Relaxed structures: P213 RhSi(111) on Fm-3m CdF2(111)

1 cell of RhSi(111) on 3 of CdF2(111), with [1-10] along [1-21]; the film is strained by −0.4% and −0.4% in the plane and +0.5% along its normal. The learned potential PET-MAD placed the film on the substrate, for up to three pairs of terminations. DFT then relaxed up to 6 Å on each side of the interface, with the rest of the substrate held and the rest of the film rigid, and the same atoms of each slab alone.

The interface (18 Cd, 36 F, 20 Rh and 20 Si atoms), relaxed in r2SCAN+rVV10:
94
Lattice="0 6.5872 0 -5.7047 -3.2936 0 0 0 46.08" pbc="T T F"
F -5.703 -3.29 7.124
F -3.802 0.004 7.124
F -1.9 3.297 7.124
Cd -3.8 -2.193 7.902
Cd -5.701 1.1 7.902
Cd -1.898 1.1 7.902
F -5.703 -1.096 8.698
F -1.899 -1.096 8.698
F -3.801 2.197 8.698
F -3.802 -2.195 10.241
F -5.704 1.099 10.241
F -1.901 1.099 10.241
Cd -5.704 -1.098 11.004
Cd -1.901 -1.098 11.004
Cd -3.803 2.196 11.004
F -3.804 0 11.787
F 0 0 11.787
F -1.902 3.293 11.787
F -1.902 -1.098 13.326
F -3.803 2.196 13.326
F 0 2.196 13.326
Cd -3.803 0 14.102
Cd 0 0 14.102
Cd -1.902 3.294 14.102
F -3.803 -2.196 14.878
F -1.902 1.098 14.878
F 0 4.391 14.878
F -3.803 0 16.431
F 0 0 16.431
F -1.902 3.294 16.431
Cd -3.803 -2.196 17.207
Cd -1.902 1.098 17.207
Cd 0 4.391 17.207
F -1.902 -1.098 17.984
F -3.803 2.196 17.984
F 0 2.196 17.984
F -3.807 -2.191 19.53
F -1.895 1.098 19.531
F -0.001 4.388 19.531
Cd -1.901 -1.098 20.306
Cd -3.802 2.197 20.298
Cd 0 2.197 20.306
F -3.791 0.014 21.083
F -5.699 3.278 21.082
F -1.917 3.297 21.085
F 0 2.201 22.602
F -1.897 5.491 22.645
F -3.802 2.198 22.653
Cd -3.793 0.02 23.4
Cd -5.692 3.283 23.401
Cd -1.918 3.294 23.403
F -3.835 -2.136 24.142
F -1.836 1.102 24.145
F -0.026 4.337 24.146
Rh -5.231 1.37 26.362
Rh -2.373 1.397 26.364
Rh -3.829 3.857 26.364
Si -3.539 -0.494 27.001
Si -0.582 0.03 27.004
Si -1.607 3.796 27.002
Rh -0.008 2.209 27.852
Si -3.809 2.209 28.059
Rh -2.051 0.567 28.977
Rh -3.267 4.556 28.976
Rh -0.405 4.803 28.974
Si -5.449 -2.743 29.774
Si -4.403 -0.025 29.775
Si -1.577 2.815 29.774
Rh -3.81 2.212 30.602
Si -1.907 -1.083 30.78
Rh -4.178 -1.722 31.652
Rh -1.328 1.202 31.651
Rh -0.22 3.86 31.651
Si -3.56 0.566 32.499
Si -5.36 2.818 32.498
Si -2.507 3.25 32.497
Rh -1.908 -1.083 33.315
Si -0.007 2.21 33.495
Rh -5.149 1.256 34.367
Rh -2.313 1.531 34.368
Rh -3.968 3.852 34.367
Si -3.456 -0.471 35.207
Si -0.605 -0.047 35.209
Si -1.662 3.859 35.206
Rh -0.006 2.21 35.894
Si -3.81 2.213 36.136
Rh -1.939 0.54 37.146
Rh -3.297 4.671 37.144
Rh -0.498 4.722 37.146
Si -5.413 -2.745 37.925
Si -4.427 0.007 37.932
Si -1.6 2.785 37.932
Rh -3.813 2.21 38.388
Si -1.917 -1.077 38.974

The strained slab of P213 RhSi(111) alone (20 Rh and 20 Si atoms), relaxed in r2SCAN+rVV10:
40
Lattice="0 6.5872 0 -5.7047 -3.2936 0 0 0 25.6" pbc="T T F"
Rh -5.173 1.37 6.507
Rh -2.393 1.447 6.512
Rh -3.852 3.816 6.51
Si -3.53 -0.51 7.044
Si -1.588 3.815 7.044
Si -0.6 0.036 7.052
Rh -0.004 2.212 7.944
Si -3.807 2.212 8.229
Rh -2.033 0.557 9.093
Rh -3.262 4.578 9.092
Rh -0.423 4.798 9.089
Si -5.445 -2.736 9.877
Si -4.407 -0.024 9.879
Si -1.57 2.812 9.878
Rh -3.807 2.213 10.72
Si -1.905 -1.082 10.896
Rh -4.175 -1.721 11.767
Rh -1.325 1.202 11.767
Rh -0.217 3.861 11.766
Si -3.558 0.567 12.614
Si -5.357 2.819 12.613
Si -2.504 3.251 12.612
Rh -1.905 -1.082 13.43
Si -0.004 2.21 13.61
Rh -5.146 1.256 14.482
Rh -2.31 1.532 14.483
Rh -3.965 3.853 14.483
Si -3.453 -0.47 15.322
Si -0.603 -0.047 15.324
Si -1.659 3.859 15.321
Rh -0.003 2.211 16.009
Si -3.808 2.214 16.251
Rh -1.937 0.54 17.261
Rh -3.295 4.672 17.259
Rh -0.495 4.722 17.261
Si -5.41 -2.744 18.04
Si -4.424 0.008 18.047
Si -1.597 2.786 18.047
Rh -3.81 2.211 18.503
Si -1.914 -1.077 19.09

The interface (18 Cd, 36 F, 20 Rh and 20 Si atoms), relaxed in r2SCAN+rVV10:
94
Lattice="0 6.5872 0 -5.7047 -3.2936 0 0 0 44.8" pbc="T T F"
F -5.703 -3.29 6.585
F -3.802 0.004 6.585
F -1.9 3.297 6.585
Cd -3.8 -2.193 7.363
Cd -5.701 1.1 7.363
Cd -1.898 1.1 7.363
F -5.703 -1.096 8.159
F -1.899 -1.096 8.159
F -3.801 2.197 8.159
F -3.802 -2.195 9.702
F -5.704 1.099 9.702
F -1.901 1.099 9.702
Cd -5.704 -1.098 10.465
Cd -1.901 -1.098 10.465
Cd -3.803 2.196 10.465
F -3.804 0 11.248
F 0 0 11.248
F -1.902 3.293 11.248
F -1.902 -1.098 12.787
F -3.803 2.196 12.787
F 0 2.196 12.787
Cd -3.803 0 13.563
Cd 0 0 13.563
Cd -1.902 3.294 13.563
F -3.803 -2.196 14.339
F -1.902 1.098 14.339
F 0 4.391 14.339
F -3.803 0 15.892
F 0 0 15.892
F -1.902 3.294 15.892
Cd -3.803 -2.196 16.668
Cd -1.902 1.098 16.668
Cd 0 4.391 16.668
F -1.902 -1.098 17.444
F -3.803 2.196 17.444
F 0 2.196 17.444
F -1.896 1.103 18.995
F -3.803 4.386 18.994
F -0.007 4.395 18.994
Cd -5.702 -1.095 19.76
Cd -1.905 -1.095 19.76
Cd -3.804 2.194 19.76
F -3.803 0.002 20.533
F 0 0.001 20.552
F -1.902 3.296 20.558
F -5.66 -1.075 22.075
F -1.94 -1.065 22.075
F -3.808 2.149 22.077
Cd -5.704 -3.291 22.859
Cd -3.803 0.001 22.864
Cd -1.902 3.297 22.858
F -1.627 1.264 23.807
F -3.798 4.084 23.802
F -0.278 4.549 23.806
Si -3.802 0.011 25.42
Rh -2.009 1.602 26.059
Rh -0.374 4.056 26.061
Rh -3.315 4.247 26.059
Si -5.437 -1.577 26.811
Si -1.613 -0.618 26.813
Si -4.354 2.218 26.811
Rh -3.803 0.008 27.808
Si -1.9 3.301 27.803
Rh -1.31 1.032 28.727
Rh -4.162 3.922 28.725
Rh -0.23 4.949 28.727
Si -2.475 -1.04 29.587
Si -5.374 -0.619 29.586
Si -3.559 1.681 29.586
Rh -1.902 3.302 30.375
Si -5.704 -3.285 30.547
Rh -4.016 -1.64 31.434
Rh -2.268 0.647 31.433
Rh -5.125 1.017 31.433
Si -0.602 2.263 32.281
Si -3.453 2.692 32.279
Si -1.653 4.947 32.279
Rh 0 0.007 33.097
Si -3.804 0.008 33.251
Rh -2.076 1.674 34.132
Rh -0.406 3.966 34.13
Rh -3.229 4.267 34.131
Si -5.464 -1.651 35.002
Si -1.54 -0.6 35.001
Si -4.409 2.272 34.999
Rh -3.804 0.006 35.646
Si -1.903 3.306 35.946
Rh -1.415 0.903 36.848
Rh -4.224 4.082 36.85
Rh -0.064 4.927 36.846
Si -2.395 -1.092 37.632
Si -5.46 -0.661 37.64
Si -3.554 1.779 37.638
Rh -1.901 3.302 38.246

The strained slab of P213 RhSi(111) alone (20 Rh and 20 Si atoms), relaxed in r2SCAN+rVV10:
40
Lattice="0 6.5872 0 -5.7047 -3.2936 0 0 0 25.92" pbc="T T F"
Si -3.804 0.013 6.492
Rh -2.054 1.627 7.269
Rh -0.368 4.015 7.275
Rh -3.277 4.279 7.267
Si -5.438 -1.593 7.921
Si -1.598 -0.602 7.925
Si -4.371 2.231 7.927
Rh -3.804 0.011 8.936
Si -1.903 3.304 9.015
Rh -1.314 1.016 9.901
Rh -4.178 3.937 9.897
Rh -0.215 4.957 9.901
Si -2.482 -1.036 10.737
Si -5.373 -0.614 10.736
Si -3.56 1.679 10.737
Rh -1.905 3.303 11.539
Si -0.001 0.011 11.721
Rh -4.018 -1.639 12.595
Rh -2.27 0.649 12.595
Rh -5.127 1.018 12.595
Si -0.604 2.264 13.442
Si -3.455 2.694 13.441
Si -1.655 4.949 13.441
Rh -0.002 0.009 14.258
Si -3.806 0.009 14.413
Rh -2.078 1.675 15.294
Rh -0.408 3.968 15.292
Rh -3.231 4.268 15.292
Si -5.466 -1.649 16.164
Si -1.542 -0.598 16.163
Si -4.411 2.274 16.161
Rh -3.806 0.008 16.808
Si -1.905 3.307 17.108
Rh -1.417 0.904 18.01
Rh -4.226 4.084 18.012
Rh -0.066 4.928 18.008
Si -2.397 -1.091 18.793
Si -5.462 -0.66 18.801
Si -3.556 1.78 18.8
Rh -1.903 3.303 19.407

The interface (18 Cd, 36 F, 20 Rh and 20 Si atoms), relaxed in r2SCAN+rVV10:
94
Lattice="0 6.5872 0 -5.7047 -3.2936 0 0 0 44.8" pbc="T T F"
F -5.703 -3.29 6.772
F -3.802 0.004 6.772
F -1.9 3.297 6.772
Cd -3.8 -2.193 7.55
Cd -5.701 1.1 7.55
Cd -1.898 1.1 7.55
F -5.703 -1.096 8.346
F -1.899 -1.096 8.346
F -3.801 2.197 8.346
F -3.802 -2.195 9.889
F -5.704 1.099 9.889
F -1.901 1.099 9.889
Cd -5.704 -1.098 10.652
Cd -1.901 -1.098 10.652
Cd -3.803 2.196 10.652
F -3.804 0 11.435
F 0 0 11.435
F -1.902 3.293 11.435
F -1.902 -1.098 12.974
F -3.803 2.196 12.974
F 0 2.196 12.974
Cd -3.803 0 13.75
Cd 0 0 13.75
Cd -1.902 3.294 13.75
F -3.803 -2.196 14.526
F -1.902 1.098 14.526
F 0 4.391 14.526
F -3.803 0 16.079
F 0 0 16.079
F -1.902 3.294 16.079
Cd -3.803 -2.196 16.855
Cd -1.902 1.098 16.855
Cd 0 4.391 16.855
F -1.902 -1.098 17.632
F -3.803 2.196 17.632
F 0 2.196 17.632
F -5.697 1.036 19.172
F -1.961 1.14 19.202
F -3.768 4.404 19.159
Cd -1.868 -1.055 19.931
Cd -3.844 2.214 19.948
Cd -0.016 2.132 19.951
F 0 6.561 20.6
F -3.829 -0.078 20.71
F -1.899 3.386 20.714
F -0.17 2.011 22.339
F -3.827 2.138 22.271
F -1.784 -0.819 22.452
Cd -3.911 -0.023 22.91
Cd -1.831 3.416 22.9
F -3.701 4.402 23.513
Cd -5.685 3.141 23.72
F -5.678 0.849 23.919
F -2.281 1.476 24.197
Rh -3.965 -1.75 25.684
Si -1.999 1.518 25.864
Rh -0.441 -0.085 26.546
Rh -4.245 1.015 26.6
Rh -1.408 3.727 26.568
Si -5.442 -1.136 27.332
Si -2.654 -0.73 27.31
Si -3.693 3.217 27.319
Rh -2.035 1.542 28.311
Si -0.133 4.852 28.39
Rh -5.251 -2.738 29.226
Rh -4.14 -0.109 29.247
Rh -2.413 4.206 29.231
Si -1.786 -0.113 30.098
Si -3.595 2.169 30.106
Si -0.718 2.595 30.103
Rh -0.132 4.846 30.907
Si -3.933 -1.743 31.086
Rh -3.353 0.543 31.957
Rh -0.498 0.913 31.957
Rh -2.244 3.201 31.957
Si -5.585 -0.093 32.804
Si -4.531 2.591 32.803
Si -1.68 5.453 32.803
Rh -3.933 -1.742 33.602
Si -2.031 1.553 33.768
Rh -0.308 -0.104 34.662
Rh -4.329 0.891 34.661
Rh -1.456 3.875 34.66
Si -5.475 -1.137 35.49
Si -2.639 -0.705 35.491
Si -3.683 3.208 35.488
Rh -2.031 1.552 36.193
Si -0.132 4.849 36.589
Rh -5.352 -2.765 37.371
Rh -4.116 0.001 37.37
Rh -2.338 4.134 37.368
Si -1.782 -0.252 38.017
Si -3.723 2.236 38.015
Si -0.597 2.674 38.014

The strained slab of P213 RhSi(111) alone (20 Rh and 20 Si atoms), relaxed in r2SCAN+rVV10:
40
Lattice="0 6.5872 0 -5.7047 -3.2936 0 0 0 25.6" pbc="T T F"
Rh -3.97 -1.73 6.634
Si -2.062 1.552 6.766
Rh -0.468 -0.078 7.517
Rh -4.279 0.998 7.514
Rh -1.448 3.757 7.512
Si -5.517 -1.12 8.244
Si -2.662 -0.702 8.243
Si -3.726 3.206 8.24
Rh -2.066 1.553 9.227
Si -0.163 4.85 9.288
Rh -5.28 -2.729 10.159
Rh -4.172 -0.104 10.156
Rh -2.448 4.209 10.157
Si -1.821 -0.108 11.026
Si -3.628 2.176 11.025
Si -0.748 2.601 11.025
Rh -0.164 4.851 11.808
Si -3.967 -1.738 12.005
Rh -3.387 0.548 12.876
Rh -0.532 0.918 12.876
Rh -2.279 3.206 12.876
Si -5.62 -0.088 13.723
Si -4.566 2.597 13.722
Si -1.714 5.458 13.722
Rh -3.967 -1.737 14.521
Si -2.065 1.558 14.687
Rh -0.342 -0.099 15.581
Rh -4.364 0.897 15.58
Rh -1.49 3.88 15.579
Si -5.509 -1.132 16.409
Si -2.673 -0.7 16.41
Si -3.717 3.213 16.407
Rh -2.066 1.557 17.112
Si -0.167 4.854 17.508
Rh -5.387 -2.76 18.29
Rh -4.151 0.006 18.289
Rh -2.373 4.14 18.287
Si -1.817 -0.247 18.936
Si -3.758 2.242 18.934
Si -0.631 2.679 18.933
